Relaxed structures: R-3m RbHoS2(10-14) on F-43m InP(110)

2 cells of RbHoS2(10-14) on 3 of InP(110), with [1-210] along [1-10]; the film is strained by +3.5% and −0.9% in the plane and −0.1% along its normal. The learned potential PET-MAD placed the film on the substrate, for up to three pairs of terminations. DFT then relaxed up to 6 Å on each side of the interface, with the rest of the substrate held and the rest of the film rigid, and the same atoms of each slab alone.

The interface (14 Ho, 33 In, 33 P, 14 Rb and 28 S atoms), relaxed in r2SCAN+rVV10:
122
Lattice="4.162 0 0 0 17.658 0 0 0 56" pbc="T T F"
P 2.079 4.235 7.007
P 2.079 10.121 7.007
P 2.079 16.007 7.007
In 4.16 5.468 7.668
In 4.16 11.354 7.668
In 4.16 17.24 7.668
In 2.084 2.93 9.227
In 2.084 8.816 9.227
In 2.084 14.702 9.227
P 0.002 1.466 9.327
P 0.002 7.352 9.327
P 0.002 13.238 9.327
P 2.082 4.383 11.361
In 0.002 5.865 11.421
P 2.082 10.269 11.361
In 0.002 11.752 11.421
P 2.082 16.155 11.361
In 0.002 17.637 11.421
P 0 1.472 13.467
In 2.081 2.943 13.467
P 0 7.357 13.467
In 2.081 8.829 13.467
P 0 13.243 13.467
In 2.081 14.715 13.467
In 0 0 15.548
P 2.081 4.415 15.548
In 0 5.886 15.548
P 2.081 10.3 15.548
In 0 11.772 15.548
P 2.081 16.186 15.548
P 0 1.472 17.629
In 2.081 2.943 17.629
P 0 7.357 17.629
In 2.081 8.829 17.629
P 0 13.243 17.629
In 2.081 14.715 17.629
In 0 0 19.71
P 2.081 4.415 19.71
In 0 5.886 19.71
P 2.081 10.3 19.71
In 0 11.772 19.71
P 2.081 16.186 19.71
P 0 1.472 21.791
In 2.081 2.943 21.791
P 0 7.357 21.791
In 2.081 8.829 21.791
P 0 13.243 21.791
In 2.081 14.715 21.791
P 2.08 10.287 23.817
In 4.161 11.699 23.764
P 2.079 16.3 23.815
In 4.161 5.835 23.881
In 4.159 0.119 23.99
P 2.08 4.324 23.971
P 4.16 13.274 25.72
In 2.078 14.682 25.736
P 4.161 7.426 25.887
In 2.08 8.86 25.913
In 2.077 2.965 26.206
P 4.158 1.399 26.289
In 0.001 11.593 27.544
In 4.155 6.015 27.982
P 2.083 10.301 27.992
P 2.075 15.642 28.026
In 4.155 17.03 28.029
P 2.074 4.558 28.221
S 4.152 7.395 30.212
Rb 2.073 1.722 30.367
S 4.154 16.829 30.69
Ho 2.072 14.909 30.847
Ho 2.072 5.667 30.89
Rb 2.05 10.204 31.035
S 4.153 13.075 30.975
S 4.154 3.962 31.257
S 2.072 6.056 33.563
S 2.072 14.886 33.553
Rb 4.153 8.58 33.814
Ho 4.153 13.073 33.788
Rb 4.154 17.545 33.81
Ho 4.153 4.173 33.873
S 2.072 2.386 34.101
S 2.073 11.231 34.062
S 4.154 4.319 36.556
S 4.154 13.148 36.556
Ho 2.072 2.455 36.797
Rb 2.072 6.867 36.8
Ho 2.072 11.284 36.797
Rb 2.072 15.696 36.8
S 4.152 0.589 37.042
S 4.152 9.418 37.042
S 2.073 2.519 39.527
S 2.073 11.348 39.527
Ho 4.153 0.656 39.767
Rb 4.153 5.068 39.77
Ho 4.153 9.485 39.767
Rb 4.153 13.897 39.77
S 2.071 7.619 40.013
S 2.071 16.448 40.013
S 4.154 0.72 42.497
S 4.154 9.549 42.497
Rb 2.072 3.269 42.741
Ho 2.072 7.686 42.737
Rb 2.072 12.098 42.741
Ho 2.072 16.515 42.737
S 4.152 5.82 42.983
S 4.152 14.649 42.983
S 2.072 7.736 45.517
S 2.072 16.565 45.517
Rb 4.154 1.435 45.746
Ho 4.152 5.923 45.743
Rb 4.154 10.264 45.746
Ho 4.152 14.752 45.743
S 2.07 4.04 45.863
S 2.07 12.869 45.863
Ho 2.069 3.943 48.489
S 4.154 5.836 48.491
Ho 2.069 12.772 48.489
S 4.154 14.665 48.491
S 4.152 2.256 48.919
S 4.152 11.085 48.919
Rb 2.075 8.426 48.962
Rb 2.075 17.255 48.962

The strained slab of R-3m RbHoS2(10-14) alone (14 Ho, 14 Rb and 28 S atoms), relaxed in r2SCAN+rVV10:
56
Lattice="4.162 0 0 0 17.658 0 0 0 32" pbc="T T F"
Rb 2.073 1.679 6.831
Rb 2.074 10.509 6.826
S 4.153 7.826 6.89
S 4.153 16.655 6.891
S 4.153 4.277 7.317
Ho 2.072 6.148 7.325
S 4.153 13.106 7.317
Ho 2.072 14.977 7.325
S 2.072 6.058 9.921
S 2.072 14.887 9.921
Ho 4.153 4.19 10.049
Rb 4.154 8.679 10.049
Ho 4.153 13.019 10.049
Rb 4.154 17.509 10.049
S 2.072 2.395 10.271
S 2.072 11.224 10.271
S 4.153 4.298 12.789
S 4.153 13.127 12.789
Ho 2.071 2.435 13.03
Rb 2.072 6.847 13.033
Ho 2.071 11.264 13.03
Rb 2.072 15.676 13.033
S 4.151 0.569 13.275
S 4.151 9.398 13.275
S 2.072 2.499 15.76
S 2.072 11.329 15.76
Ho 4.152 0.636 16
Rb 4.153 5.048 16.003
Ho 4.152 9.465 16
Rb 4.153 13.877 16.003
S 2.07 7.599 16.246
S 2.07 16.428 16.246
S 4.153 0.7 18.73
S 4.153 9.529 18.73
Rb 2.072 3.249 18.974
Ho 2.071 7.666 18.971
Rb 2.072 12.078 18.974
Ho 2.071 16.495 18.971
S 4.151 5.8 19.216
S 4.151 14.629 19.216
S 2.072 7.716 21.75
S 2.072 16.545 21.75
Rb 4.154 1.415 21.979
Ho 4.152 5.903 21.977
Rb 4.154 10.244 21.979
Ho 4.152 14.732 21.977
S 2.069 4.02 22.096
S 2.069 12.849 22.096
Ho 2.069 3.923 24.722
S 4.153 5.816 24.724
Ho 2.069 12.752 24.722
S 4.153 14.645 24.724
S 4.152 2.236 25.152
Rb 2.075 8.406 25.195
S 4.152 11.065 25.152
Rb 2.075 17.235 25.195
